Relaxed structures from a DFT study of these cases:
- bulk tetragonal (P4mm) PbTiO3; stress-free
- bulk cubic perovskite SrRuO3; stress-free
- a shorted capacitor of tetragonal (P4mm) PbTiO3 (001) between RuO2-ended SrRuO3(001) electrodes; 9 cation planes thick, ending in PbO, cubic perovskite SrRuO3 strained to fit the film, abrupt single-domain model

They can include metastable forms, forms that only their symmetry keeps from distorting, and reference structures, such as a clean host or a free molecule. Many lattices were held, and may come from another functional. Learned potentials proposed many of the starting structures, and made any amorphous part.

A periodic stack of film and electrode (24 O, 5 Pb, 4 Ru, 3 Sr and 4 Ti atoms), relaxed in r2SCAN+rVV10 with its third lattice vector free:
40
Lattice="3.8785 0 0 0 3.8785 0 0 0 32.0005" pbc="T T T"
Pb 0 0 0.009
O 1.939 0 1.823
O 0 1.939 1.823
Ti 1.939 1.939 1.911
O 1.939 1.939 3.819
Pb 0 0 3.95
O 1.939 0 5.795
O 0 1.939 5.795
Ti 1.939 1.939 5.902
O 1.939 1.939 7.801
Pb 0 0 7.92
O 1.939 0 9.776
O 0 1.939 9.776
Ti 1.939 1.939 9.886
O 1.939 1.939 11.782
Pb 0 0 11.899
O 1.939 0 13.755
O 0 1.939 13.755
Ti 1.939 1.939 13.861
O 1.939 1.939 15.753
Pb 0 0 15.88
O 1.939 0 17.765
O 0 1.939 17.765
Ru 1.939 1.939 17.802
Sr 0 0 19.839
O 1.939 1.939 19.801
O 1.939 0 21.804
O 0 1.939 21.804
Ru 1.939 1.939 21.818
Sr 0 0 23.837
O 1.939 1.939 23.814
O 1.939 0 25.814
O 0 1.939 25.814
Ru 1.939 1.939 25.837
O 1.939 1.939 27.823
Sr 0 0 27.876
O 1.939 0 29.806
O 0 1.939 29.806
Ru 1.939 1.939 29.884
O 1.939 1.939 31.872
